Relaxed structures: Pbam PbZrO3(001) on F-43m GaSb(100)

1 cell of PbZrO3(001) on 4 of GaSb(100), with [100] along [001]; the film is strained by +3.9% and +3.5% in the plane and −2.3% along its normal. The learned potential PET-MAD placed the film on the substrate, for up to three pairs of terminations. DFT then relaxed up to 6 Å on each side of the interface, with the rest of the substrate held and the rest of the film rigid, and the same atoms of each slab alone.

The interface (32 Ga, 72 O, 24 Pb, 32 Sb and 24 Zr atoms), relaxed in r2SCAN+rVV10:
184
Lattice="4.3202 4.3202 0 -8.6404 8.6404 0 0 0 60.48" pbc="T T F"
Ga -4.312 4.32 6.912
Ga -8.632 8.64 6.912
Sb -1.821 4.32 7.028
Sb 1.836 4.323 7.032
Sb -6.141 8.64 7.028
Sb -2.484 8.643 7.032
Ga -2.161 2.16 8.638
Ga 2.159 2.159 8.635
Ga -6.481 6.48 8.638
Ga -2.162 6.48 8.635
Sb 0 2.151 10.209
Sb -4.32 6.472 10.209
Sb -0.001 6.491 10.209
Sb -4.321 10.811 10.209
Ga 0 0 11.728
Ga -4.32 4.32 11.728
Ga 0 4.32 11.728
Ga -4.32 8.64 11.728
Sb -2.16 4.32 13.255
Sb 2.16 4.32 13.255
Sb -6.48 8.64 13.255
Sb -2.16 8.64 13.255
Ga -2.16 2.16 14.783
Ga 2.16 2.16 14.783
Ga -6.48 6.48 14.783
Ga -2.16 6.48 14.783
Sb 0 2.16 16.31
Sb -4.32 6.48 16.31
Sb 0 6.48 16.31
Sb -4.32 10.8 16.31
Ga 0 0 17.837
Ga -4.32 4.32 17.837
Ga 0 4.32 17.837
Ga -4.32 8.64 17.837
Sb -2.16 4.32 19.365
Sb 2.16 4.32 19.365
Sb -6.48 8.64 19.365
Sb -2.16 8.64 19.365
Ga -2.16 2.16 20.892
Ga 2.16 2.16 20.892
Ga -6.48 6.48 20.892
Ga -2.16 6.48 20.892
Sb 0 2.16 22.42
Sb -4.32 6.48 22.42
Sb 0 6.48 22.42
Sb -4.32 10.8 22.42
Ga 0 0 23.947
Ga -4.32 4.32 23.947
Ga 0 4.32 23.947
Ga -4.32 8.64 23.947
Sb -2.144 4.314 25.467
Sb 2.143 4.327 25.471
Sb -6.464 8.633 25.464
Sb -2.172 8.646 25.466
Ga -2.151 2.162 27.014
Ga -6.473 6.481 27.006
Ga -2.152 6.48 26.982
Ga -6.465 10.796 26.981
Sb 0.026 1.864 28.545
Sb -4.299 6.201 28.537
Sb -0.008 6.769 28.548
Sb -4.324 11.106 28.537
Ga 0.018 4.317 29.389
Ga -4.308 8.66 29.392
O -0.062 4.253 31.253
O -4.282 8.657 31.279
O -6.423 6.558 31.483
Zr -0.35 2.113 31.631
O 2.034 6.426 31.561
Zr -4.369 6.487 31.63
Zr -0.084 6.64 31.674
Zr -4.179 10.933 31.66
O -2.204 6.405 31.842
O -0.111 8.638 31.917
O -8.554 8.712 31.919
O -6.296 10.832 31.978
Pb -6.601 8.905 33.369
Pb 1.96 3.974 33.456
O -0.028 2.56 33.557
Pb -2.116 4.755 33.62
O -0.025 6.077 33.584
O -4.602 6.54 33.606
O -3.928 10.613 33.587
Pb -1.892 8.907 33.682
O 2.224 2.313 35.276
O -0.156 8.607 35.348
O -8.485 8.715 35.343
O -2.205 6.357 35.375
Zr -0.102 2.096 35.596
Zr 0.127 6.58 35.599
Zr -4.246 6.701 35.636
Zr -4.363 10.824 35.578
O -2.144 2.206 35.769
O -4.272 8.713 35.803
O 0.027 4.351 35.947
O -6.453 6.508 35.95
O 0.407 2.08 37.592
Pb 1.851 4.092 37.594
Pb -1.82 4.623 37.593
O -4.186 6.113 37.593
O -0.354 6.617 37.592
Pb -6.736 8.354 37.592
Pb -1.854 8.991 37.595
O -4.398 11.23 37.593
O 0.029 4.35 39.239
O -6.453 6.511 39.237
O -2.136 2.19 39.437
O -4.296 8.673 39.429
Zr -0.081 2.127 39.594
Zr -4.229 6.623 39.593
Zr 0.128 6.578 39.594
Zr -4.361 10.723 39.593
O 2.247 2.373 39.837
O -2.196 6.323 39.833
O -0.156 8.611 39.836
O -8.433 8.734 39.839
O 0.043 2.631 41.597
Pb 2.01 4.011 41.596
Pb -1.971 4.693 41.599
O 0.005 6.068 41.597
O -4.727 6.498 41.596
Pb -6.817 8.518 41.595
Pb -1.777 8.839 41.599
O -3.855 10.842 41.597
O 2.247 2.375 43.355
O -2.196 6.324 43.36
O -0.158 8.61 43.357
O -8.429 8.733 43.357
Zr -0.081 2.126 43.601
Zr -4.231 6.624 43.602
Zr 0.129 6.577 43.599
Zr -4.36 10.725 43.601
O -2.135 2.191 43.755
O -4.297 8.674 43.765
O 0.027 4.351 43.955
O -6.453 6.508 43.958
O 0.407 2.08 45.6
Pb 1.851 4.092 45.602
Pb -1.82 4.623 45.601
O -4.186 6.113 45.601
O -0.354 6.617 45.6
Pb -6.736 8.354 45.6
Pb -1.854 8.991 45.603
O -4.398 11.23 45.601
O 0.029 4.35 47.247
O -6.453 6.511 47.245
O -2.136 2.19 47.445
O -4.296 8.673 47.437
Zr -0.081 2.127 47.602
Zr -4.229 6.623 47.601
Zr 0.128 6.578 47.602
Zr -4.361 10.723 47.601
O 2.247 2.373 47.845
O -2.196 6.323 47.841
O -0.156 8.611 47.845
O -8.433 8.734 47.847
O 0.126 2.549 49.618
Pb 2.043 3.962 49.589
Pb -2 4.743 49.594
O -0.076 6.153 49.617
O -4.647 6.41 49.616
Pb -6.849 8.532 49.591
Pb -1.744 8.814 49.594
O -3.934 10.928 49.614
O 2.338 2.593 51.47
O -2.29 6.113 51.473
O -0.376 8.519 51.474
O -8.215 8.825 51.469
Zr -0.115 2.242 51.672
Zr 0.165 6.457 51.671
Zr -4.346 6.654 51.673
Zr -4.241 10.692 51.671
O -2.135 2.185 51.803
O -4.294 8.673 51.807
O 0.027 4.35 51.887
O -6.454 6.511 51.883
Pb 2.089 3.761 53.514
Pb -2.041 4.939 53.516
Pb -7.044 8.576 53.519
Pb -1.544 8.768 53.521
O 0.58 2.044 53.582
O -4.148 5.96 53.582
O -0.535 6.655 53.579
O -4.437 11.387 53.58

The strained slab of Pbam PbZrO3(001) alone (72 O, 24 Pb and 24 Zr atoms), relaxed in r2SCAN+rVV10:
120
Lattice="4.3202 4.3202 0 -8.6404 8.6404 0 0 0 35.84" pbc="T T F"
O -0.048 4.369 6.803
O -2.105 10.744 6.808
O -1.97 2.161 6.938
O -4.313 8.826 6.94
Zr 0.391 6.372 7.099
Zr -4.422 6.866 7.1
Zr 0.147 2.271 7.169
O 2.309 2.431 7.241
O -2.319 6.535 7.165
O 0.06 8.475 7.167
O -8.365 8.784 7.243
Zr -4.206 10.944 7.171
Pb -2.138 4.664 8.472
Pb -1.812 8.663 8.47
O 0.13 6.184 9
O -4.606 6.604 9.002
O 0.112 2.539 9.069
O -3.939 10.906 9.072
Pb 2.233 4.027 9.232
Pb -6.769 8.711 9.225
O 2.313 2.32 10.798
O -2.147 6.369 10.846
O -0.103 8.649 10.839
O -8.472 8.788 10.796
Zr -4.163 6.497 11.036
Zr 0.017 6.635 11.033
Zr -0.179 2.203 11.116
Zr -4.271 10.617 11.119
O 2.149 6.474 11.234
O -4.321 8.625 11.24
O 0.036 4.349 11.419
O -6.444 6.506 11.422
O 0.416 2.078 13.065
Pb 1.86 4.09 13.066
Pb -1.811 4.621 13.065
O -4.178 6.111 13.065
O -0.346 6.615 13.065
Pb -6.727 8.352 13.064
Pb -1.846 8.989 13.067
O -4.389 11.228 13.065
O 0.037 4.348 14.711
O -6.444 6.509 14.709
O -2.127 2.188 14.909
O -4.288 8.671 14.901
Zr -0.073 2.125 15.066
Zr -4.221 6.621 15.065
Zr 0.136 6.576 15.066
Zr -4.352 10.721 15.065
O 2.255 2.371 15.309
O -2.187 6.321 15.305
O -0.148 8.609 15.309
O -8.425 8.732 15.312
O 0.052 2.629 17.069
Pb 2.019 4.009 17.068
Pb -1.963 4.691 17.071
O 0.014 6.066 17.069
O -4.719 6.496 17.069
Pb -6.809 8.516 17.067
Pb -1.769 8.837 17.071
O -3.847 10.84 17.069
O 2.256 2.373 18.827
O -2.187 6.322 18.832
O -0.15 8.608 18.829
O -8.421 8.731 18.829
Zr -0.072 2.124 19.073
Zr -4.222 6.622 19.074
Zr 0.137 6.575 19.071
Zr -4.351 10.723 19.073
O -2.127 2.189 19.227
O -4.289 8.671 19.238
O 0.036 4.349 19.427
O -6.444 6.506 19.43
O 0.416 2.078 21.073
Pb 1.86 4.09 21.075
Pb -1.811 4.621 21.073
O -4.178 6.111 21.073
O -0.346 6.615 21.073
Pb -6.727 8.352 21.072
Pb -1.846 8.989 21.075
O -4.389 11.228 21.073
O 0.037 4.348 22.72
O -6.444 6.509 22.717
O -2.127 2.188 22.917
O -4.288 8.671 22.909
Zr -0.073 2.125 23.074
Zr -4.221 6.621 23.073
Zr 0.136 6.576 23.075
Zr -4.352 10.721 23.073
O 2.255 2.371 23.317
O -2.187 6.321 23.313
O -0.148 8.609 23.317
O -8.425 8.732 23.32
O 0.134 2.547 25.09
Pb 2.052 3.96 25.061
Pb -1.991 4.741 25.066
O -0.068 6.151 25.089
O -4.638 6.408 25.088
Pb -6.84 8.53 25.063
Pb -1.736 8.812 25.066
O -3.926 10.927 25.087
O 2.347 2.591 26.942
O -2.281 6.111 26.945
O -0.367 8.517 26.947
O -8.207 8.823 26.941
Zr -0.106 2.24 27.144
Zr 0.174 6.455 27.143
Zr -4.338 6.652 27.145
Zr -4.232 10.69 27.143
O -2.127 2.183 27.275
O -4.286 8.671 27.279
O 0.035 4.348 27.359
O -6.446 6.509 27.355
Pb 2.098 3.759 28.987
Pb -2.033 4.938 28.989
Pb -7.035 8.574 28.991
Pb -1.536 8.766 28.993
O 0.588 2.042 29.054
O -4.14 5.958 29.054
O -0.527 6.654 29.051
O -4.428 11.386 29.052

The interface (32 Ga, 72 O, 24 Pb, 32 Sb and 24 Zr atoms), relaxed in r2SCAN+rVV10:
184
Lattice="4.3202 4.3202 0 -8.6404 8.6404 0 0 0 60.48" pbc="T T F"
Ga -4.312 4.32 6.923
Ga -8.632 8.64 6.923
Sb -1.821 4.32 7.038
Sb 1.836 4.323 7.043
Sb -6.141 8.64 7.038
Sb -2.484 8.643 7.043
Ga -2.161 2.16 8.648
Ga 2.159 2.159 8.645
Ga -6.481 6.48 8.648
Ga -2.162 6.48 8.645
Sb 0 2.151 10.22
Sb -4.32 6.472 10.22
Sb -0.001 6.491 10.219
Sb -4.321 10.811 10.219
Ga 0 0 11.738
Ga -4.32 4.32 11.738
Ga 0 4.32 11.738
Ga -4.32 8.64 11.738
Sb -2.16 4.32 13.266
Sb 2.16 4.32 13.266
Sb -6.48 8.64 13.266
Sb -2.16 8.64 13.266
Ga -2.16 2.16 14.793
Ga 2.16 2.16 14.793
Ga -6.48 6.48 14.793
Ga -2.16 6.48 14.793
Sb 0 2.16 16.321
Sb -4.32 6.48 16.321
Sb 0 6.48 16.321
Sb -4.32 10.8 16.321
Ga 0 0 17.848
Ga -4.32 4.32 17.848
Ga 0 4.32 17.848
Ga -4.32 8.64 17.848
Sb -2.16 4.32 19.375
Sb 2.16 4.32 19.375
Sb -6.48 8.64 19.375
Sb -2.16 8.64 19.375
Ga -2.16 2.16 20.903
Ga 2.16 2.16 20.903
Ga -6.48 6.48 20.903
Ga -2.16 6.48 20.903
Sb 0 2.16 22.43
Sb -4.32 6.48 22.43
Sb 0 6.48 22.43
Sb -4.32 10.8 22.43
Ga 0 0 23.958
Ga -4.32 4.32 23.958
Ga 0 4.32 23.958
Ga -4.32 8.64 23.958
Sb -2.143 4.323 25.474
Sb 2.147 4.327 25.48
Sb -6.465 8.636 25.48
Sb -2.175 8.647 25.476
Ga -2.151 2.169 27.01
Ga -6.476 6.478 27.018
Ga -2.149 6.486 26.996
Ga -6.471 10.801 26.998
Sb 0.021 1.869 28.549
Sb -4.307 6.192 28.54
Sb 0.004 6.786 28.548
Sb -4.325 11.073 28.568
Ga 0.035 4.327 29.367
Ga -4.355 8.633 29.451
O -0.037 4.307 31.247
O -4.403 8.582 31.322
O 2.087 6.45 31.546
Zr -0.309 2.113 31.636
Zr -4.266 6.403 31.642
O -2.174 10.645 31.629
O -2.194 6.521 31.727
Zr -0.127 6.514 31.667
Zr -4.211 11.047 31.664
O -0.024 8.608 31.931
O -8.545 8.718 31.901
O -6.335 10.878 31.951
Pb -2.098 8.919 33.355
Pb -6.286 9.032 33.379
O -0.084 2.57 33.574
Pb 1.886 4.003 33.571
O 0.197 6.274 33.592
O -4.543 6.606 33.58
O -4.169 10.411 33.596
Pb -2.539 4.116 33.792
O 2.152 2.172 35.214
O -0.039 8.583 35.261
O 4.283 4.319 35.425
O -2.238 6.349 35.493
Zr -0.072 2.047 35.598
Zr -0.222 6.418 35.61
Zr -4.323 6.547 35.612
Zr -4.295 10.907 35.604
O -2.104 2.382 35.773
O -2.24 10.634 35.849
O 0.16 4.377 35.865
O -4.488 8.569 35.892
O 0.403 2.155 37.601
Pb -2.373 3.965 37.601
Pb 1.761 4.151 37.6
O -4.377 6.022 37.601
O -0.019 6.905 37.602
Pb -6.16 8.792 37.604
Pb -2.034 8.967 37.604
O -4.79 10.772 37.601
O -2.135 2.329 39.36
O 0.148 4.367 39.361
O -4.541 8.564 39.362
O -2.258 10.598 39.365
Zr -0.102 2.038 39.606
Zr -0.143 6.4 39.606
Zr -4.254 6.531 39.604
Zr -4.293 10.898 39.606
O 4.281 4.307 39.77
O -2.198 6.465 39.76
O 2.125 2.142 39.962
O -0.035 8.625 39.96
O -0.14 2.543 41.606
Pb -2.532 4.046 41.607
Pb 1.842 3.987 41.605
O 0.345 6.354 41.605
O -4.737 6.571 41.605
Pb -6.237 8.945 41.607
Pb -1.882 8.897 41.606
O -4.249 10.387 41.605
O 2.125 2.144 43.249
O -0.034 8.624 43.252
O 4.282 4.307 43.441
O -2.199 6.464 43.449
Zr -0.103 2.037 43.606
Zr -0.144 6.401 43.606
Zr -4.255 6.532 43.607
Zr -4.292 10.897 43.606
O -2.136 2.327 43.849
O -4.539 8.565 43.849
O -2.258 10.597 43.846
O 0.145 4.367 43.852
O 0.403 2.155 45.609
Pb -2.373 3.965 45.609
Pb 1.761 4.151 45.608
O -4.377 6.022 45.609
O -0.019 6.905 45.609
Pb -6.16 8.792 45.612
Pb -2.034 8.967 45.612
O -4.79 10.772 45.609
O -2.135 2.329 47.368
O 0.148 4.367 47.369
O -4.541 8.564 47.37
O -2.258 10.598 47.373
Zr -0.102 2.038 47.614
Zr -0.143 6.4 47.614
Zr -4.254 6.531 47.612
Zr -4.293 10.898 47.614
O 4.281 4.307 47.778
O -2.198 6.465 47.768
O 2.125 2.142 47.97
O -0.035 8.625 47.968
O -0.14 2.514 49.622
Pb 1.836 3.949 49.605
Pb -2.556 4.018 49.605
O 0.329 6.358 49.62
O -4.722 6.567 49.621
Pb -1.85 8.915 49.601
Pb -6.229 8.977 49.605
O -4.25 10.419 49.621
O 2.12 2.142 51.179
O -0.039 8.622 51.182
O 4.282 4.304 51.591
O -2.196 6.46 51.595
Zr -0.135 2.072 51.654
Zr -0.105 6.364 51.655
Zr -4.287 6.562 51.653
Zr -4.257 10.854 51.653
O -2.155 2.422 51.881
O 0.243 4.346 51.883
O -4.632 8.582 51.879
O -2.24 10.51 51.879
O 0.646 2.088 53.555
Pb 1.955 3.89 53.564
Pb -2.61 4.144 53.556
O -4.307 5.777 53.553
O -0.09 7.146 53.556
Pb -1.787 8.783 53.554
Pb -6.351 9.035 53.556
O -5.044 10.837 53.552

The strained slab of Pbam PbZrO3(001) alone (72 O, 24 Pb and 24 Zr atoms), relaxed in r2SCAN+rVV10:
120
Lattice="4.3202 4.3202 0 -8.6404 8.6404 0 0 0 35.84" pbc="T T F"
O -2.178 2.195 6.822
O 0.015 4.322 6.823
O -6.426 6.516 6.979
O -2.101 6.643 6.982
O -8.503 8.714 6.987
O -4.303 8.714 6.975
Zr -0.187 2.258 7.088
O -4.338 4.39 7.1
Zr 0.079 6.313 7.087
Zr -4.179 6.442 7.086
O -6.438 10.798 7.098
Zr -4.386 10.953 7.086
Pb -6.401 8.678 8.302
Pb -2.131 8.751 8.302
O -0.092 2.425 9.015
O 0.241 6.41 9.014
O -4.334 6.585 8.994
O -4.24 10.803 8.993
Pb 1.921 4.004 9.328
Pb -2.496 4.101 9.326
O 2.107 2.205 10.781
O 0.02 8.609 10.78
O 4.156 4.277 10.977
O -2.228 6.339 10.986
Zr -0.018 1.941 11.066
Zr -4.358 6.527 11.05
Zr -0.243 6.487 11.063
Zr -4.296 10.792 11.051
O -2.053 2.465 11.184
O 0.277 4.452 11.186
O -4.465 8.589 11.326
O -2.232 10.675 11.319
O 0.406 2.159 13.061
Pb -2.369 3.969 13.06
Pb 1.764 4.155 13.059
O -4.374 6.026 13.061
O -0.016 6.909 13.061
Pb -6.157 8.797 13.063
Pb -2.03 8.972 13.063
O -4.786 10.776 13.061
O -2.132 2.333 14.819
O 0.152 4.371 14.821
O -4.537 8.568 14.822
O -2.255 10.602 14.825
Zr -0.099 2.043 15.066
Zr -0.14 6.404 15.066
Zr -4.251 6.535 15.063
Zr -4.29 10.903 15.066
O 4.284 4.311 15.23
O -2.195 6.469 15.22
O 2.128 2.146 15.422
O -0.032 8.629 15.419
O -0.137 2.548 17.065
Pb 1.845 3.992 17.065
Pb -2.528 4.05 17.067
O 0.348 6.359 17.065
O -4.734 6.575 17.065
Pb -6.234 8.949 17.067
Pb -1.879 8.901 17.066
O -4.246 10.391 17.065
O 2.129 2.148 18.709
O -0.03 8.628 18.712
O 4.285 4.311 18.901
O -2.195 6.468 18.909
Zr -0.1 2.041 19.065
Zr -0.14 6.405 19.066
Zr -4.252 6.536 19.067
Zr -4.288 10.901 19.065
O -2.133 2.331 19.309
O 0.148 4.372 19.312
O -4.536 8.569 19.309
O -2.255 10.602 19.305
O 0.406 2.159 21.069
Pb -2.369 3.969 21.068
Pb 1.764 4.155 21.068
O -4.374 6.026 21.069
O -0.016 6.909 21.069
Pb -6.157 8.797 21.072
Pb -2.03 8.972 21.071
O -4.786 10.776 21.069
O -2.132 2.333 22.828
O 0.152 4.371 22.829
O -4.537 8.568 22.83
O -2.255 10.602 22.833
Zr -0.099 2.043 23.074
Zr -0.14 6.404 23.074
Zr -4.251 6.535 23.071
Zr -4.29 10.903 23.074
O 4.284 4.311 23.238
O -2.195 6.469 23.228
O 2.128 2.146 23.43
O -0.032 8.629 23.427
O -0.137 2.518 25.082
Pb -2.553 4.022 25.064
Pb 1.84 3.953 25.065
O 0.332 6.362 25.08
O -4.718 6.571 25.08
Pb -1.847 8.919 25.06
Pb -6.225 8.981 25.065
O -4.247 10.423 25.081
O 2.123 2.146 26.639
O -0.036 8.626 26.642
Zr -0.132 2.076 27.114
O 4.285 4.309 27.051
Zr -0.101 6.368 27.114
O -2.193 6.464 27.055
Zr -4.283 6.566 27.113
Zr -4.253 10.859 27.113
O -2.152 2.426 27.341
O 0.247 4.35 27.343
O -4.628 8.586 27.338
O -2.236 10.514 27.338
O 0.65 2.092 29.015
Pb 1.958 3.894 29.024
Pb -2.606 4.148 29.016
O -4.303 5.781 29.012
O -0.086 7.15 29.015
Pb -1.784 8.787 29.014
Pb -6.347 9.039 29.016
O -5.041 10.841 29.011

The interface (32 Ga, 72 O, 24 Pb, 32 Sb and 24 Zr atoms), relaxed in r2SCAN+rVV10:
184
Lattice="4.3202 4.3202 0 -8.6404 8.6404 0 0 0 60.48" pbc="T T F"
Ga -4.312 4.32 6.897
Ga -8.632 8.64 6.897
Sb -1.821 4.32 7.013
Sb 1.836 4.323 7.017
Sb -6.141 8.64 7.013
Sb -2.484 8.643 7.017
Ga -2.161 2.16 8.623
Ga 2.159 2.159 8.62
Ga -6.481 6.48 8.623
Ga -2.162 6.48 8.62
Sb 0 2.151 10.194
Sb -4.32 6.472 10.194
Sb -0.001 6.491 10.194
Sb -4.321 10.811 10.194
Ga 0 0 11.713
Ga -4.32 4.32 11.713
Ga 0 4.32 11.713
Ga -4.32 8.64 11.713
Sb -2.16 4.32 13.24
Sb 2.16 4.32 13.24
Sb -6.48 8.64 13.24
Sb -2.16 8.64 13.24
Ga -2.16 2.16 14.768
Ga 2.16 2.16 14.768
Ga -6.48 6.48 14.768
Ga -2.16 6.48 14.768
Sb 0 2.16 16.295
Sb -4.32 6.48 16.295
Sb 0 6.48 16.295
Sb -4.32 10.8 16.295
Ga 0 0 17.823
Ga -4.32 4.32 17.823
Ga 0 4.32 17.823
Ga -4.32 8.64 17.823
Sb -2.16 4.32 19.35
Sb 2.16 4.32 19.35
Sb -6.48 8.64 19.35
Sb -2.16 8.64 19.35
Ga -2.16 2.16 20.877
Ga 2.16 2.16 20.877
Ga -6.48 6.48 20.877
Ga -2.16 6.48 20.877
Sb 0 2.16 22.405
Sb -4.32 6.48 22.405
Sb 0 6.48 22.405
Sb -4.32 10.8 22.405
Ga 0 0 23.932
Ga -4.32 4.32 23.932
Ga 0 4.32 23.932
Ga -4.32 8.64 23.932
Sb 2.145 4.333 25.45
Sb -6.47 8.619 25.44
Sb -2.15 4.307 25.468
Sb -2.164 8.603 25.465
Ga 2.114 2.148 26.927
Ga -2.138 6.454 27.025
Ga 2.16 6.476 27.017
Ga -2.178 10.777 26.96
Sb -4.37 11.154 28.444
Sb 0.023 1.905 28.618
Sb -4.336 6.276 28.624
Sb 0.021 6.822 28.601
Ga -0.024 4.372 29.437
Ga -4.332 8.751 29.39
O -0.476 4.273 31.287
Pb -2.503 6.109 31.304
O -4.224 8.99 31.267
Pb -1.983 2.394 31.415
Pb -6.021 10.999 31.445
O -3.499 4.132 31.514
O -4.198 12.296 31.499
Pb -2.465 10.714 31.578
O -0.116 2.088 33.129
O 2.214 4.022 33.141
O -4.095 6.405 33.083
O -2.053 8.68 33.111
Zr 0.153 4.326 33.336
Zr -4.285 8.444 33.333
Zr -0.044 8.443 33.326
Zr -8.456 8.745 33.331
O -6.369 8.549 33.382
O 0.171 6.379 33.476
O -4.141 10.634 33.63
O -1.982 4.233 33.797
Pb -1.806 2.424 35.345
O 4.058 4.258 35.346
O -3.864 8.416 35.341
Pb -6.069 11.055 35.343
O 0.271 3.85 35.353
O -4.285 4.588 35.351
Pb -2.344 6.024 35.364
Pb -2.429 10.412 35.373
O -2.051 4.209 36.998
O -4.21 10.688 36.995
O 0.11 6.364 37.195
O -6.368 8.524 37.187
Zr 0.178 4.308 37.353
Zr 0.047 8.419 37.352
Zr -4.318 8.46 37.351
Zr -8.418 8.591 37.351
O -0.077 1.984 37.591
O 2.211 4.023 37.595
O -4.027 6.427 37.595
O -1.987 8.707 37.598
Pb -1.707 2.209 39.357
O -3.769 4.223 39.355
O -0.332 4.185 39.355
Pb -2.389 6.19 39.354
O -4.199 8.966 39.355
Pb -2.203 10.323 39.353
Pb -6.202 11.043 39.358
O -4.222 12.414 39.355
O -0.077 1.984 41.119
O 2.21 4.022 41.116
O -4.025 6.427 41.113
O -1.987 8.711 41.115
Zr 0.177 4.308 41.357
Zr 0.046 8.419 41.359
Zr -4.316 8.461 41.36
Zr -8.416 8.59 41.36
O 0.111 6.365 41.514
O -6.367 8.523 41.524
O -2.05 4.207 41.713
O -4.212 10.688 41.716
Pb -1.777 2.36 43.36
O 0.217 3.826 43.359
O 4.033 4.314 43.359
O -4.32 4.587 43.359
Pb -2.308 6.031 43.361
O -3.811 8.423 43.359
Pb -2.367 10.405 43.358
Pb -6.05 10.966 43.361
O -2.051 4.209 45.006
O -4.21 10.688 45.003
O 0.11 6.364 45.203
O -6.368 8.524 45.195
Zr 0.178 4.308 45.361
Zr 0.047 8.419 45.36
Zr -4.318 8.46 45.359
Zr -8.418 8.591 45.359
O -0.077 1.984 45.599
O 2.211 4.023 45.603
O -4.027 6.427 45.603
O -1.987 8.707 45.606
Pb -1.707 2.209 47.365
O -3.769 4.223 47.363
O -0.332 4.185 47.363
Pb -2.389 6.19 47.362
O -4.199 8.966 47.363
Pb -2.203 10.323 47.362
Pb -6.202 11.043 47.366
O -4.222 12.414 47.363
O -0.077 1.984 49.127
O 2.21 4.022 49.124
O -4.025 6.427 49.121
O -1.987 8.711 49.123
Zr 0.186 4.306 49.357
Zr -4.312 8.448 49.355
Zr 0.035 8.427 49.358
Zr -8.429 8.607 49.356
O 0.11 6.366 49.454
O -6.369 8.527 49.468
O -2.049 4.207 49.819
O -4.213 10.686 49.819
O -0.062 0.067 51.412
O 0.299 4.041 51.411
O -4.037 8.341 51.411
O -0.07 8.69 51.414
Pb -1.948 2.44 51.583
Pb -2.158 5.965 51.58
Pb -2.457 10.579 51.571
Pb -5.974 10.792 51.572
O -2.039 4.207 53.067
O -4.212 10.682 53.063
Zr 0.365 4.255 53.317
Zr -4.262 8.27 53.316
Zr -0.151 8.479 53.321
Zr -8.484 8.781 53.317
O 0.112 6.367 53.358
O -6.368 8.521 53.356
O 0.108 2.133 53.554
O 2.36 4.207 53.563
O -4.203 6.274 53.555
O -2.139 8.528 53.562

The strained slab of Pbam PbZrO3(001) alone (72 O, 24 Pb and 24 Zr atoms), relaxed in r2SCAN+rVV10:
120
Lattice="4.3202 4.3202 0 -8.6404 8.6404 0 0 0 35.84" pbc="T T F"
Pb -1.889 2.417 6.855
O -3.489 4.1 6.915
O -0.479 4.176 6.882
O -4.311 9.239 6.913
Pb -5.995 10.839 6.856
O -4.236 12.25 6.881
Pb -2.142 5.882 7.071
Pb -2.531 10.589 7.071
O -0.331 2.012 8.646
O 2.243 3.758 8.647
O -4.167 6.383 8.569
O -2.026 8.559 8.566
Zr 0.235 4.285 8.775
O 0.358 6.356 8.845
Zr -4.28 8.398 8.776
Zr -0.012 8.451 8.776
Zr -8.447 8.646 8.774
O -6.374 8.766 8.844
O -1.976 4.494 9.159
O -3.915 10.75 9.157
Pb -1.718 2.345 10.806
O 0.231 3.796 10.818
O 4.028 4.317 10.817
O -4.255 4.524 10.808
O -3.882 8.475 10.808
Pb -6.066 11.014 10.806
Pb -2.329 6.022 10.897
Pb -2.39 10.401 10.897
O -2.05 4.203 12.467
O -4.209 10.682 12.464
O 0.11 6.358 12.664
O -6.367 8.518 12.656
Zr 0.178 4.302 12.822
Zr 0.047 8.413 12.821
Zr -4.317 8.454 12.82
Zr -8.417 8.585 12.82
O -0.076 1.978 13.061
O 2.211 4.017 13.064
O -4.027 6.421 13.065
O -1.986 8.701 13.067
Pb -1.707 2.203 14.827
O -3.769 4.217 14.825
O -0.332 4.179 14.824
Pb -2.389 6.184 14.824
O -4.198 8.96 14.824
Pb -2.202 10.318 14.823
Pb -6.202 11.037 14.827
O -4.222 12.408 14.824
O -0.076 1.978 16.588
O 2.211 4.016 16.585
O -4.024 6.421 16.583
O -1.987 8.705 16.584
Zr 0.177 4.302 16.827
Zr 0.047 8.413 16.829
Zr -4.315 8.455 16.829
Zr -8.416 8.584 16.829
O 0.111 6.359 16.983
O -6.367 8.517 16.993
O -2.049 4.201 17.183
O -4.212 10.682 17.185
Pb -1.777 2.354 18.829
O 0.217 3.82 18.828
O 4.034 4.308 18.828
O -4.319 4.581 18.828
Pb -2.308 6.025 18.83
O -3.81 8.417 18.829
Pb -2.366 10.399 18.828
Pb -6.05 10.96 18.83
O -2.05 4.203 20.475
O -4.209 10.682 20.472
O 0.11 6.358 20.672
O -6.367 8.518 20.665
Zr 0.178 4.302 20.83
Zr 0.047 8.413 20.829
Zr -4.317 8.454 20.829
Zr -8.417 8.585 20.829
O -0.076 1.978 21.069
O 2.211 4.017 21.072
O -4.027 6.421 21.073
O -1.986 8.701 21.075
Pb -1.707 2.203 22.835
O -3.769 4.217 22.833
O -0.332 4.179 22.832
Pb -2.389 6.184 22.832
O -4.198 8.96 22.832
Pb -2.202 10.318 22.831
Pb -6.202 11.037 22.835
O -4.222 12.408 22.832
O -0.076 1.978 24.596
O 2.211 4.016 24.593
O -4.024 6.421 24.591
O -1.987 8.705 24.592
Zr 0.187 4.3 24.826
Zr -4.311 8.442 24.824
Zr 0.035 8.421 24.828
Zr -8.428 8.601 24.825
O 0.11 6.36 24.923
O -6.369 8.521 24.937
O -2.048 4.202 25.288
O -4.213 10.68 25.288
O -0.061 0.061 26.881
O 0.299 4.035 26.881
O -4.037 8.335 26.881
O -0.069 8.684 26.883
Pb -2.157 5.959 27.049
Pb -2.456 10.573 27.041
Pb -5.973 10.786 27.042
Pb -1.948 2.434 27.053
O -2.039 4.201 28.537
O -4.212 10.677 28.533
Zr 0.365 4.249 28.787
O 0.112 6.361 28.828
Zr -4.262 8.264 28.785
O -6.368 8.515 28.825
Zr -0.151 8.473 28.79
Zr -8.484 8.775 28.787
O 0.108 2.127 29.023
O 2.36 4.201 29.033
O -4.202 6.268 29.025
O -2.139 8.522 29.032
